Relaxed structures from a DFT study of Ti on Se's site in free-standing monolayer 2H-MoSe2

They can include metastable forms and reference structures, such as a clean host or a free molecule. Learned potentials proposed many of the starting structures, and made any amorphous part.

A slab (Mo36Se71Ti, charge +2), relaxed in r2SCAN+rVV10:
108
Lattice="19.822 0 0 -9.911 17.1663 0 0 0 19" pbc="T T F"
Se 0.009 1.901 7.684
Se 3.342 1.882 7.834
Se 16.527 1.927 7.846
Se -1.666 4.75 7.846
Se 1.662 4.826 7.794
Se -8.22 16.191 7.836
Se 8.214 16.173 7.794
Se 6.611 1.922 7.93
Se 9.915 1.915 7.943
Se 13.216 1.916 7.92
Se 4.973 4.77 7.907
Se 8.268 4.77 7.942
Se 11.565 4.771 7.942
Se 14.862 4.77 7.921
Se -3.312 7.623 7.921
Se -0.007 7.647 7.899
Se 3.317 7.634 7.917
Se 6.617 7.63 7.936
Se 9.917 7.625 7.946
Se 13.212 7.625 7.942
Se -4.961 10.482 7.944
Se -1.663 10.493 7.928
Se 1.651 10.497 7.919
Se 4.961 10.486 7.933
Se 8.263 10.48 7.936
Se 11.565 10.481 7.943
Se -6.62 13.34 7.931
Se -3.311 13.349 7.937
Se 3.297 13.347 7.919
Se 6.609 13.336 7.917
Se 9.918 13.335 7.908
Se -0.006 13.354 7.933
Se -4.939 16.202 7.91
Se -1.654 16.218 7.936
Se 1.644 16.219 7.928
Se 4.936 16.208 7.899
Mo 19.792 0.039 9.378
Mo -1.538 2.794 9.443
Mo 1.605 2.865 9.377
Mo 3.297 0.003 9.527
Mo 16.564 0.013 9.498
Mo 0.01 5.675 9.499
Mo 3.289 5.686 9.544
Mo 8.282 14.335 9.545
Mo 6.589 0.01 9.586
Mo 9.909 0.005 9.596
Mo 13.221 0.009 9.574
Mo 4.923 2.873 9.559
Mo 8.257 2.865 9.601
Mo 11.577 2.864 9.599
Mo 14.903 2.852 9.56
Mo -3.279 5.694 9.561
Mo 6.605 5.721 9.592
Mo 9.915 5.72 9.607
Mo 13.222 5.717 9.597
Mo -1.657 8.572 9.575
Mo 1.653 8.579 9.567
Mo 4.958 8.575 9.59
Mo 8.264 8.579 9.602
Mo 11.566 8.579 9.607
Mo 14.87 8.568 9.599
Mo -3.31 11.442 9.596
Mo -0.003 11.438 9.585
Mo 3.304 11.443 9.584
Mo 6.615 11.445 9.59
Mo 9.91 11.446 9.593
Mo 13.209 11.443 9.602
Mo -4.974 14.315 9.586
Mo -1.659 14.308 9.593
Mo 1.655 14.309 9.585
Mo 4.959 14.305 9.567
Mo 11.535 14.326 9.56
Se 3.192 1.898 11.214
Se 6.573 1.921 11.237
Se 13.254 1.907 11.239
Se 16.647 1.896 11.164
Se -1.579 4.661 11.164
Se 1.586 4.666 11.165
Se 14.899 4.749 11.231
Se 4.932 4.767 11.228
Se -3.284 7.594 11.239
Se 0.002 7.578 11.195
Se 3.287 7.594 11.221
Se -1.651 10.476 11.244
Se 1.651 10.478 11.239
Se 4.955 10.49 11.246
Se 0.002 13.35 11.244
Se -6.637 13.373 11.238
Se -3.317 13.357 11.249
Se 3.313 13.357 11.239
Se 6.628 13.382 11.222
Se 9.9 13.371 11.229
Se -4.983 16.228 11.23
Se -1.664 16.221 11.248
Se 1.664 16.218 11.243
Se 5 16.236 11.195
Se -8.309 16.315 11.214
Se 8.312 16.319 11.165
Ti 0.577 1.576 11.316
Se 9.917 1.909 11.257
Se 8.254 4.769 11.261
Se 11.575 4.765 11.263
Se 6.603 7.627 11.256
Se 9.914 7.627 11.267
Se 13.223 7.619 11.263
Se -4.955 10.483 11.257
Se 8.258 10.494 11.257
Se 11.559 10.493 11.262

A slab (Mo36Se71Ti, charge +2, net moment 2 μB), relaxed in r2SCAN+rVV10:
108
Lattice="19.822 0 0 -9.911 17.1663 0 0 0 19" pbc="T T F"
Se 0.003 1.905 7.681
Se 3.348 1.888 7.807
Se 1.654 4.824 7.783
Se -8.22 16.183 7.807
Se 8.212 16.182 7.782
Se 6.613 1.919 7.91
Se 9.915 1.915 7.924
Se 13.224 1.918 7.911
Se 16.535 1.925 7.853
Se -1.659 4.744 7.853
Se 4.966 4.77 7.891
Se 8.27 4.771 7.923
Se 11.568 4.767 7.927
Se 14.865 4.769 7.908
Se -3.308 7.615 7.911
Se -0.008 7.648 7.883
Se 3.316 7.636 7.896
Se 6.616 7.627 7.916
Se 9.916 7.626 7.927
Se 13.218 7.625 7.927
Se -4.96 10.482 7.924
Se -1.658 10.494 7.911
Se 1.651 10.494 7.903
Se 4.958 10.489 7.915
Se 8.265 10.484 7.916
Se 11.566 10.479 7.923
Se -6.614 13.34 7.91
Se -3.309 13.346 7.915
Se 3.3 13.35 7.903
Se 6.608 13.337 7.896
Se 9.915 13.341 7.891
Se -0.007 13.355 7.914
Se -4.941 16.204 7.893
Se -1.65 16.219 7.915
Se 1.645 16.215 7.911
Se 4.935 16.21 7.883
Mo -0.013 0.033 9.356
Mo 1.616 2.855 9.356
Mo 3.284 0.011 9.503
Mo 16.547 0.009 9.495
Mo -1.535 2.793 9.465
Mo 4.927 2.867 9.541
Mo 0.007 5.692 9.495
Mo 3.286 5.698 9.527
Mo 8.271 14.332 9.527
Mo 11.543 14.327 9.541
Mo 6.595 0.007 9.565
Mo 9.912 0.005 9.578
Mo 13.218 0.005 9.561
Mo 8.256 2.865 9.582
Mo 11.576 2.86 9.583
Mo 14.905 2.862 9.555
Mo -3.285 5.688 9.555
Mo 6.604 5.718 9.573
Mo 9.918 5.722 9.588
Mo 13.223 5.717 9.584
Mo -4.948 8.572 9.583
Mo -1.655 8.577 9.561
Mo 1.653 8.575 9.551
Mo 4.959 8.575 9.571
Mo 8.26 8.582 9.582
Mo 11.566 8.577 9.588
Mo -3.308 11.44 9.578
Mo 0 11.442 9.568
Mo 3.301 11.445 9.567
Mo 6.616 11.444 9.571
Mo 9.912 11.448 9.573
Mo 13.209 11.444 9.582
Mo -4.968 14.312 9.565
Mo -1.661 14.31 9.574
Mo 1.653 14.306 9.568
Mo 4.963 14.308 9.551
Se 1.588 4.668 11.14
Se 8.314 16.318 11.14
Se 3.195 1.904 11.188
Se 6.576 1.916 11.219
Se 9.914 1.909 11.24
Se 13.254 1.906 11.225
Se 16.637 1.892 11.166
Se -1.579 4.672 11.166
Se 4.928 4.766 11.207
Se 8.255 4.77 11.241
Se 11.573 4.762 11.246
Se 14.893 4.753 11.228
Se -3.283 7.595 11.225
Se 0.002 7.589 11.187
Se 3.291 7.598 11.207
Se 6.603 7.624 11.237
Se 9.91 7.629 11.248
Se 13.225 7.623 11.246
Se -4.956 10.486 11.24
Se -1.648 10.481 11.229
Se 1.652 10.477 11.222
Se 4.954 10.491 11.226
Se 8.261 10.497 11.237
Se 11.559 10.493 11.241
Se -6.631 13.374 11.219
Se -3.316 13.355 11.231
Se -0.002 13.353 11.227
Se 3.315 13.358 11.222
Se 6.627 13.378 11.207
Se 9.899 13.375 11.207
Se -4.99 16.232 11.202
Se -1.662 16.221 11.231
Se 1.662 16.213 11.229
Se 4.991 16.231 11.187
Se -8.311 16.308 11.188
Ti 0.539 1.595 11.319

A slab (Mo36Se71Ti), relaxed in r2SCAN+rVV10:
108
Lattice="19.822 0 0 -9.911 17.1663 0 0 0 19" pbc="T T F"
Se 0.001 1.907 7.701
Se 3.351 1.878 7.843
Se 16.477 1.882 7.848
Se -1.651 4.818 7.848
Se 1.65 4.823 7.843
Se -8.215 16.187 7.847
Se 8.215 16.188 7.846
Se 4.959 4.77 7.944
Se 14.864 4.77 7.947
Se -0.001 7.667 7.93
Se 9.912 13.347 7.946
Se -4.923 16.193 7.93
Se 4.923 16.194 7.929
Se 6.616 1.911 7.957
Se 9.912 1.911 7.978
Se 13.208 1.912 7.957
Se 8.262 4.77 7.978
Se 11.562 4.77 7.979
Se -3.312 7.633 7.959
Se 3.312 7.634 7.956
Se 6.61 7.631 7.978
Se 9.912 7.629 7.986
Se 13.213 7.63 7.98
Se -4.959 10.488 7.98
Se -1.656 10.499 7.968
Se 1.655 10.499 7.967
Se 4.959 10.489 7.978
Se 8.26 10.488 7.978
Se 11.563 10.488 7.98
Se -6.608 13.342 7.959
Se -3.298 13.344 7.968
Se 3.297 13.344 7.966
Se 6.607 13.343 7.956
Se -0.001 13.351 7.973
Se -1.643 16.211 7.967
Se 1.642 16.211 7.967
Mo 0.001 0.059 9.414
Mo -1.597 2.831 9.417
Mo 1.606 2.833 9.408
Mo 3.3 0.002 9.53
Mo 16.522 0.002 9.53
Mo -0.001 5.718 9.53
Mo 6.605 0.001 9.609
Mo 9.911 0 9.631
Mo 13.217 0 9.609
Mo 4.924 2.854 9.579
Mo 8.252 2.861 9.631
Mo 11.571 2.86 9.632
Mo 14.899 2.855 9.581
Mo -3.281 5.696 9.583
Mo 3.282 5.697 9.579
Mo 6.599 5.717 9.626
Mo 9.911 5.721 9.641
Mo 13.224 5.717 9.628
Mo -4.952 8.576 9.633
Mo -1.651 8.58 9.61
Mo 1.651 8.58 9.609
Mo 4.952 8.577 9.631
Mo 8.259 8.584 9.64
Mo 11.564 8.583 9.641
Mo -3.304 11.443 9.632
Mo 0 11.442 9.628
Mo 3.304 11.444 9.63
Mo -6.611 11.45 9.633
Mo 6.611 11.45 9.631
Mo 9.911 11.454 9.627
Mo -8.27 14.337 9.582
Mo -4.958 14.307 9.61
Mo -1.653 14.306 9.628
Mo 1.653 14.306 9.628
Mo 4.957 14.307 9.608
Mo 8.27 14.336 9.58
Ti 0.021 1.911 11.227
Se 3.173 1.896 11.185
Se 16.65 1.895 11.186
Se -1.574 4.66 11.189
Se 1.577 4.66 11.184
Se 0.001 7.592 11.237
Se -4.988 16.232 11.238
Se 4.988 16.231 11.237
Se -8.315 16.334 11.188
Se 8.314 16.331 11.184
Se 6.565 1.91 11.263
Se 9.911 1.908 11.288
Se 13.258 1.909 11.264
Se 4.92 4.748 11.251
Se 14.902 4.747 11.254
Se 8.248 4.764 11.29
Se 11.574 4.764 11.291
Se -3.284 7.591 11.265
Se 3.285 7.591 11.262
Se 6.598 7.621 11.29
Se 9.911 7.629 11.299
Se 13.224 7.621 11.292
Se -4.956 10.49 11.289
Se -1.651 10.479 11.282
Se 1.651 10.478 11.281
Se 4.956 10.49 11.287
Se 8.261 10.502 11.29
Se 11.56 10.502 11.292
Se -6.631 13.388 11.265
Se -3.313 13.358 11.282
Se 0 13.351 11.285
Se 3.314 13.358 11.28
Se 6.63 13.387 11.262
Se 9.91 13.393 11.253
Se -1.662 16.218 11.281
Se 1.662 16.218 11.281

A slab (Mo36Se71Ti, charge +1, net moment 1 μB), relaxed in r2SCAN+rVV10:
108
Lattice="19.822 0 0 -9.911 17.1663 0 0 0 19" pbc="T T F"
Se 0.008 1.904 7.702
Se 3.356 1.88 7.82
Se 1.652 4.837 7.797
Se -8.218 16.185 7.829
Se 8.204 16.179 7.8
Se 6.616 1.919 7.931
Se 9.918 1.914 7.948
Se 13.222 1.917 7.932
Se 16.531 1.922 7.865
Se -1.659 4.75 7.867
Se 4.969 4.772 7.908
Se 8.27 4.77 7.944
Se 14.868 4.768 7.931
Se -3.309 7.619 7.934
Se 3.314 7.638 7.916
Se 6.616 7.631 7.938
Se -0.01 7.654 7.901
Se -1.662 10.495 7.937
Se 1.649 10.498 7.926
Se 4.958 10.488 7.934
Se 8.264 10.483 7.939
Se 11.567 10.482 7.947
Se -6.617 13.341 7.937
Se -3.309 13.347 7.942
Se 3.295 13.348 7.925
Se 6.604 13.338 7.915
Se 9.917 13.34 7.912
Se -0.008 13.355 7.938
Se -4.938 16.2 7.915
Se -1.651 16.217 7.94
Se 1.643 16.218 7.934
Se 4.93 16.207 7.899
Se 11.569 4.77 7.951
Se 9.919 7.626 7.951
Se 13.217 7.624 7.952
Se -4.96 10.483 7.951
Mo 19.803 0.025 9.375
Mo 1.634 2.865 9.365
Mo 3.289 0.008 9.522
Mo 16.54 0.005 9.508
Mo -1.541 2.793 9.474
Mo 0.004 5.701 9.509
Mo 3.29 5.698 9.542
Mo 8.271 14.328 9.544
Mo 6.595 0.008 9.587
Mo 9.909 0.005 9.6
Mo 13.221 0.005 9.58
Mo 4.925 2.869 9.556
Mo 8.258 2.865 9.602
Mo 11.577 2.862 9.605
Mo 14.905 2.856 9.572
Mo -3.282 5.691 9.574
Mo 6.605 5.72 9.591
Mo 9.916 5.721 9.61
Mo 13.227 5.715 9.606
Mo -4.95 8.571 9.607
Mo -1.654 8.575 9.583
Mo 1.651 8.578 9.57
Mo 4.956 8.578 9.59
Mo 8.263 8.581 9.603
Mo 11.566 8.58 9.612
Mo -3.309 11.443 9.603
Mo -0.003 11.443 9.591
Mo 3.303 11.444 9.587
Mo 6.611 11.446 9.59
Mo 9.911 11.448 9.594
Mo 13.209 11.444 9.606
Mo -4.969 14.311 9.589
Mo -1.66 14.309 9.598
Mo 1.651 14.308 9.59
Mo 4.959 14.308 9.569
Mo 11.539 14.331 9.562
Se 3.199 1.905 11.202
Se 6.574 1.921 11.236
Se 13.256 1.905 11.243
Se 16.642 1.887 11.179
Se -1.575 4.669 11.179
Se 1.588 4.67 11.152
Se 14.9 4.748 11.244
Se 4.929 4.767 11.222
Se -3.282 7.595 11.246
Se 0.004 7.59 11.206
Se 3.288 7.597 11.223
Se -1.65 10.479 11.25
Se 1.652 10.479 11.241
Se 4.954 10.491 11.246
Se -6.636 13.377 11.24
Se 0 13.352 11.249
Se 3.313 13.357 11.24
Se 6.625 13.381 11.223
Se 9.897 13.376 11.226
Se -4.989 16.233 11.222
Se 1.662 16.217 11.248
Se 4.99 16.228 11.205
Se -8.315 16.317 11.208
Se 8.308 16.312 11.154
Ti 0.54 1.621 11.298
Se 9.916 1.91 11.26
Se 8.253 4.769 11.261
Se 11.574 4.764 11.267
Se 6.601 7.626 11.253
Se 9.912 7.629 11.268
Se 13.224 7.621 11.268
Se -4.956 10.486 11.263
Se 8.258 10.497 11.254
Se 11.558 10.496 11.264
Se -3.317 13.358 11.254
Se -1.664 16.221 11.252

A slab (Mo36Se71Ti, charge +1, net moment 3 μB), relaxed in r2SCAN+rVV10:
108
Lattice="19.822 0 0 -9.911 17.1663 0 0 0 19" pbc="T T F"
Se 0.003 1.906 7.578
Se 3.338 1.908 7.686
Se 16.523 1.924 7.725
Se -1.664 4.757 7.724
Se 1.659 4.796 7.692
Se -8.244 16.183 7.688
Se 8.241 16.194 7.693
Se 6.611 1.923 7.793
Se 9.914 1.916 7.808
Se 13.218 1.918 7.794
Se 4.965 4.772 7.786
Se 8.264 4.773 7.812
Se 11.563 4.772 7.813
Se 14.861 4.772 7.791
Se -3.311 7.622 7.794
Se -0.005 7.64 7.771
Se 3.313 7.628 7.791
Se 6.613 7.63 7.812
Se 9.913 7.629 7.819
Se 13.211 7.628 7.813
Se -4.962 10.484 7.809
Se -1.657 10.491 7.796
Se 1.655 10.491 7.795
Se 4.961 10.487 7.808
Se 8.262 10.486 7.812
Se 11.561 10.484 7.813
Se -6.619 13.341 7.794
Se -3.305 13.345 7.794
Se 3.304 13.348 7.795
Se 6.613 13.344 7.791
Se 9.913 13.342 7.786
Se -0.001 13.352 7.797
Se -4.937 16.201 7.762
Se -1.647 16.217 7.794
Se 1.649 16.217 7.795
Se 4.944 16.211 7.771
Mo 0.016 0.058 9.261
Mo -1.566 2.813 9.33
Mo 1.611 2.819 9.258
Mo 3.281 0.013 9.368
Mo 6.597 0.008 9.439
Mo 13.224 0.007 9.444
Mo 16.546 0.021 9.383
Mo 4.924 2.863 9.429
Mo 14.899 2.862 9.434
Mo -3.289 5.695 9.434
Mo -0.005 5.687 9.383
Mo 3.287 5.694 9.424
Mo -1.654 8.572 9.444
Mo 1.651 8.571 9.441
Mo -8.277 14.333 9.43
Mo -4.967 14.31 9.439
Mo 4.965 14.312 9.441
Mo 8.275 14.333 9.424
Mo 9.911 0.004 9.458
Mo 8.254 2.864 9.465
Mo 11.573 2.863 9.466
Mo 6.603 5.719 9.465
Mo 9.912 5.722 9.476
Mo 13.221 5.718 9.467
Mo 4.953 8.575 9.464
Mo 8.26 8.582 9.475
Mo 11.564 8.582 9.476
Mo 14.87 8.574 9.466
Mo -3.307 11.442 9.458
Mo -0.001 11.44 9.453
Mo 3.305 11.443 9.457
Mo 6.613 11.45 9.464
Mo 9.912 11.45 9.465
Mo 13.209 11.447 9.466
Mo -1.657 14.308 9.451
Mo 1.655 14.308 9.453
Se 3.179 1.887 11.049
Se 16.635 1.905 11.048
Se -1.593 4.67 11.047
Se 1.582 4.657 11.025
Se 8.32 16.326 11.025
Se 6.575 1.91 11.1
Se 9.914 1.907 11.12
Se 13.251 1.908 11.105
Se 4.929 4.758 11.098
Se 8.253 4.765 11.129
Se 11.572 4.764 11.129
Se 14.892 4.754 11.105
Se -3.286 7.598 11.105
Se -0.001 7.584 11.074
Se 3.285 7.595 11.099
Se 6.6 7.625 11.127
Se 9.912 7.629 11.136
Se 13.223 7.624 11.129
Se -4.954 10.489 11.12
Se -1.651 10.479 11.108
Se 1.65 10.478 11.107
Se 4.954 10.491 11.118
Se 8.259 10.499 11.127
Se 11.562 10.498 11.129
Se -6.626 13.379 11.1
Se -3.315 13.359 11.106
Se -0.001 13.352 11.107
Se 3.314 13.36 11.107
Se 6.627 13.384 11.099
Se 9.907 13.379 11.099
Se -4.992 16.234 11.068
Se -1.664 16.219 11.106
Se 1.663 16.218 11.108
Se 4.994 16.236 11.074
Se -8.305 16.333 11.05
Ti 0.405 1.686 11.422

A slab (Mo36Se71Ti, charge +1, net moment 1 μB), relaxed in HSE06:
108
Lattice="19.6876 0 0 -9.8438 17.05 0 0 0 19" pbc="T T F"
Se 0.008 1.89 7.692
Se 3.326 1.874 7.797
Se 16.423 1.912 7.833
Se -1.648 4.714 7.834
Se 1.643 4.796 7.77
Se -8.166 16.075 7.799
Se 8.154 16.071 7.771
Se 6.567 1.907 7.896
Se 9.849 1.902 7.908
Se 13.134 1.905 7.894
Se 4.934 4.739 7.875
Se 8.213 4.738 7.904
Se 11.491 4.737 7.91
Se 14.768 4.735 7.893
Se -3.286 7.565 7.895
Se -0.009 7.599 7.864
Se 3.29 7.586 7.877
Se 6.57 7.579 7.897
Se 9.851 7.574 7.909
Se 13.127 7.572 7.91
Se -4.926 10.412 7.909
Se -1.651 10.424 7.895
Se 1.638 10.427 7.885
Se 4.924 10.418 7.893
Se 8.207 10.413 7.897
Se 11.488 10.411 7.905
Se 6.56 13.249 7.877
Se -6.572 13.252 7.898
Se -3.288 13.259 7.901
Se -0.008 13.266 7.897
Se 3.273 13.259 7.885
Se 9.848 13.25 7.876
Se -4.91 16.096 7.882
Se -1.642 16.109 7.9
Se 1.632 16.109 7.894
Se 4.899 16.099 7.863
Mo 19.668 0.015 9.348
Mo 1.621 2.851 9.345
Mo -1.537 2.781 9.439
Mo 3.263 0.011 9.487
Mo 6.55 0.009 9.543
Mo 13.131 0.005 9.534
Mo 16.428 0.006 9.47
Mo 14.803 2.839 9.53
Mo 4.893 2.852 9.519
Mo -3.261 5.653 9.531
Mo 0.005 5.662 9.47
Mo 3.269 5.665 9.503
Mo 6.561 5.683 9.546
Mo -1.642 8.518 9.535
Mo 1.64 8.521 9.524
Mo 4.922 8.521 9.542
Mo -0.003 11.366 9.543
Mo 3.28 11.367 9.539
Mo 6.566 11.369 9.542
Mo 9.844 11.369 9.546
Mo -4.935 14.215 9.544
Mo 1.64 14.212 9.542
Mo 4.925 14.211 9.523
Mo 8.213 14.229 9.503
Mo 11.461 14.23 9.521
Mo 9.842 0.005 9.553
Mo 8.202 2.847 9.556
Mo 11.498 2.843 9.557
Mo 9.848 5.682 9.561
Mo 13.136 5.677 9.559
Mo -4.916 8.513 9.558
Mo 8.206 8.523 9.554
Mo 11.488 8.522 9.562
Mo -3.287 11.366 9.554
Mo 13.12 11.366 9.557
Mo -1.649 14.213 9.55
Se 16.521 1.875 11.133
Se -1.567 4.646 11.133
Se 1.583 4.655 11.112
Se 8.243 16.192 11.112
Se 3.185 1.894 11.16
Se 6.534 1.907 11.186
Se 9.849 1.897 11.205
Se 13.162 1.893 11.191
Se 4.899 4.74 11.174
Se 8.198 4.738 11.207
Se 11.495 4.732 11.211
Se 14.795 4.719 11.194
Se -3.261 7.547 11.192
Se 0.003 7.543 11.155
Se 3.267 7.552 11.172
Se 6.557 7.577 11.199
Se 9.844 7.578 11.211
Se 13.133 7.571 11.212
Se -4.922 10.414 11.206
Se -1.639 10.41 11.194
Se 1.64 10.41 11.186
Se 4.92 10.42 11.191
Se 8.201 10.425 11.199
Se 11.48 10.423 11.208
Se -6.588 13.281 11.188
Se -3.293 13.267 11.199
Se -0.001 13.262 11.194
Se 3.289 13.267 11.185
Se 6.577 13.286 11.172
Se 9.829 13.28 11.175
Se -4.953 16.121 11.173
Se -1.651 16.111 11.199
Se 1.65 16.107 11.193
Se 4.953 16.117 11.154
Se -8.252 16.189 11.163
Ti 0.532 1.593 11.308

A slab (Mo36Se71Ti), relaxed in HSE06:
108
Lattice="19.6876 0 0 -9.8438 17.05 0 0 0 19" pbc="T T F"
Se 0.002 1.894 7.72
Se 1.64 4.787 7.85
Se 3.326 1.868 7.85
Se 16.367 1.871 7.852
Se 4.925 4.737 7.947
Se 14.763 4.738 7.947
Se -1.64 4.783 7.853
Se -0.001 7.612 7.93
Se 9.845 13.258 7.947
Se -8.16 16.078 7.852
Se -4.892 16.085 7.932
Se 4.892 16.086 7.929
Se 8.161 16.079 7.85
Se 6.569 1.899 7.957
Se 9.844 1.899 7.974
Se 13.12 1.9 7.956
Se 8.205 4.737 7.975
Se 11.483 4.738 7.975
Se -3.288 7.579 7.957
Se 3.289 7.58 7.956
Se 6.565 7.578 7.975
Se 9.844 7.578 7.981
Se 13.123 7.578 7.975
Se -4.926 10.417 7.975
Se -1.645 10.427 7.963
Se 1.644 10.427 7.962
Se 4.926 10.417 7.974
Se 8.204 10.417 7.975
Se 11.484 10.417 7.976
Se -6.565 13.254 7.958
Se -3.277 13.254 7.964
Se -0.001 13.261 7.967
Se 3.276 13.254 7.962
Se 6.564 13.253 7.955
Se -1.633 16.102 7.963
Se 1.632 16.102 7.962
Mo 0.001 0.052 9.416
Mo -1.591 2.815 9.419
Mo 1.599 2.817 9.413
Mo 3.277 0.002 9.528
Mo 16.41 0.002 9.527
Mo -0.001 5.679 9.527
Mo 6.56 0.001 9.601
Mo 9.844 0.001 9.619
Mo 13.128 0.001 9.599
Mo 4.891 2.837 9.577
Mo 8.197 2.842 9.622
Mo 11.492 2.842 9.621
Mo 14.797 2.837 9.576
Mo -3.261 5.658 9.577
Mo 3.262 5.659 9.576
Mo 6.555 5.678 9.618
Mo 9.844 5.682 9.629
Mo 13.134 5.679 9.618
Mo -4.919 8.519 9.622
Mo -1.64 8.522 9.6
Mo 1.64 8.522 9.6
Mo 4.919 8.519 9.621
Mo 8.203 8.525 9.629
Mo 11.485 8.525 9.629
Mo -6.566 11.372 9.622
Mo -3.282 11.366 9.62
Mo 0 11.365 9.615
Mo 3.282 11.366 9.618
Mo 6.566 11.372 9.62
Mo 9.844 11.376 9.618
Mo -8.215 14.238 9.578
Mo -4.924 14.21 9.602
Mo -1.642 14.209 9.616
Mo 1.642 14.209 9.615
Mo 4.924 14.21 9.599
Mo 8.215 14.237 9.576
Ti 0.015 1.896 11.232
Se 3.158 1.882 11.178
Se 6.524 1.896 11.249
Se 13.165 1.896 11.247
Se 16.531 1.881 11.177
Se -1.566 4.635 11.179
Se 1.568 4.636 11.176
Se 4.89 4.718 11.24
Se 14.798 4.717 11.241
Se -3.263 7.543 11.248
Se 0 7.543 11.223
Se 3.263 7.543 11.247
Se -6.584 13.294 11.249
Se 6.583 13.294 11.247
Se 9.843 13.298 11.241
Se -4.952 16.12 11.224
Se 4.952 16.12 11.222
Se -8.254 16.217 11.18
Se 8.253 16.215 11.176
Se 9.845 1.895 11.27
Se 8.194 4.733 11.274
Se 11.495 4.732 11.273
Se 6.555 7.571 11.273
Se 9.844 7.578 11.28
Se 13.133 7.57 11.274
Se -4.922 10.419 11.27
Se -1.64 10.409 11.263
Se 1.64 10.409 11.262
Se 4.922 10.419 11.269
Se 8.205 10.43 11.273
Se 11.482 10.43 11.274
Se -3.29 13.267 11.263
Se 0 13.261 11.265
Se 3.29 13.267 11.261
Se -1.65 16.107 11.263
Se 1.65 16.107 11.262

A slab (Mo36Se71Ti, charge +2), relaxed in HSE06:
108
Lattice="19.6876 0 0 -9.8438 17.05 0 0 0 19" pbc="T T F"
Se 0.005 1.891 7.686
Se 3.317 1.874 7.814
Se 16.411 1.916 7.815
Se -1.656 4.719 7.82
Se 1.65 4.786 7.775
Se -8.177 16.087 7.825
Se 8.171 16.07 7.778
Se 6.562 1.91 7.901
Se 9.846 1.902 7.908
Se 13.125 1.904 7.888
Se 4.936 4.74 7.882
Se 8.21 4.74 7.909
Se 11.485 4.74 7.908
Se 14.761 4.739 7.891
Se -3.29 7.572 7.892
Se -0.007 7.591 7.875
Se 3.293 7.579 7.892
Se 6.571 7.58 7.907
Se 9.848 7.577 7.915
Se 13.122 7.577 7.911
Se -4.93 10.414 7.914
Se -1.651 10.421 7.9
Se 1.64 10.423 7.892
Se 4.927 10.416 7.905
Se 8.207 10.413 7.908
Se 11.484 10.413 7.914
Se 6.567 13.249 7.891
Se 9.85 13.249 7.889
Se -6.581 13.256 7.908
Se -3.292 13.26 7.907
Se -0.007 13.263 7.901
Se 3.276 13.257 7.89
Se -4.913 16.095 7.884
Se -1.645 16.109 7.904
Se 1.633 16.108 7.896
Se 4.907 16.1 7.871
Mo 19.654 0.044 9.375
Mo -1.553 2.782 9.408
Mo 1.601 2.846 9.364
Mo 3.273 0.006 9.502
Mo 6.543 0.01 9.549
Mo 13.131 0.011 9.535
Mo 16.457 0.014 9.468
Mo 14.799 2.834 9.524
Mo 4.893 2.859 9.527
Mo 0.013 5.633 9.472
Mo 3.265 5.646 9.518
Mo -3.26 5.657 9.527
Mo -1.647 8.512 9.54
Mo 1.641 8.517 9.534
Mo -0.003 11.362 9.548
Mo 3.281 11.366 9.548
Mo 1.642 14.212 9.546
Mo 4.927 14.21 9.532
Mo 8.224 14.24 9.519
Mo 11.454 14.23 9.537
Mo 9.841 0.006 9.555
Mo 8.201 2.847 9.56
Mo 11.497 2.845 9.557
Mo 6.559 5.684 9.556
Mo 9.847 5.683 9.566
Mo 13.131 5.679 9.558
Mo 4.924 8.517 9.555
Mo 8.207 8.523 9.565
Mo 11.486 8.523 9.569
Mo 14.768 8.512 9.561
Mo -3.289 11.365 9.559
Mo 6.57 11.368 9.555
Mo 9.842 11.37 9.561
Mo 13.118 11.368 9.567
Mo -4.942 14.22 9.553
Mo -1.649 14.212 9.554
Se 16.522 1.883 11.124
Se -1.575 4.634 11.123
Se 1.575 4.638 11.14
Se 8.246 16.203 11.14
Se 3.194 1.884 11.184
Se 6.535 1.909 11.192
Se 9.85 1.897 11.208
Se 13.16 1.895 11.193
Se 4.904 4.739 11.19
Se 8.2 4.738 11.214
Se 11.494 4.733 11.215
Se 14.791 4.72 11.188
Se -3.265 7.545 11.197
Se 0 7.528 11.156
Se 3.265 7.546 11.183
Se 6.559 7.576 11.213
Se 9.846 7.576 11.221
Se 13.132 7.569 11.217
Se -4.922 10.412 11.213
Se -1.64 10.406 11.2
Se 1.638 10.408 11.196
Se 4.92 10.42 11.203
Se 8.201 10.422 11.215
Se 11.48 10.421 11.219
Se -6.589 13.28 11.199
Se -3.294 13.266 11.205
Se 0 13.261 11.198
Se 3.289 13.268 11.194
Se 6.578 13.289 11.183
Se 9.829 13.277 11.195
Se -4.947 16.118 11.191
Se -1.651 16.111 11.202
Se 1.652 16.108 11.196
Se 4.963 16.127 11.152
Se -8.246 16.201 11.191
Ti 0.613 1.574 11.314
